Relaxed crystal structures

Ba2SrSc2O6 (I4/mmm), relaxed in r2SCAN:
{"group": "I4/mmm", "cell": {"a": 4.109, "c": 20.805}, "sites": [["Ba", "4e", 0, 0, 0.1801], ["Sr", "2a", 0, 0, 0], ["Sc", "4e", 0, 0, 0.4031], ["O", "4e", 0, 0, 0.3082], ["O", "8g", 0, 0.5, 0.079]]}
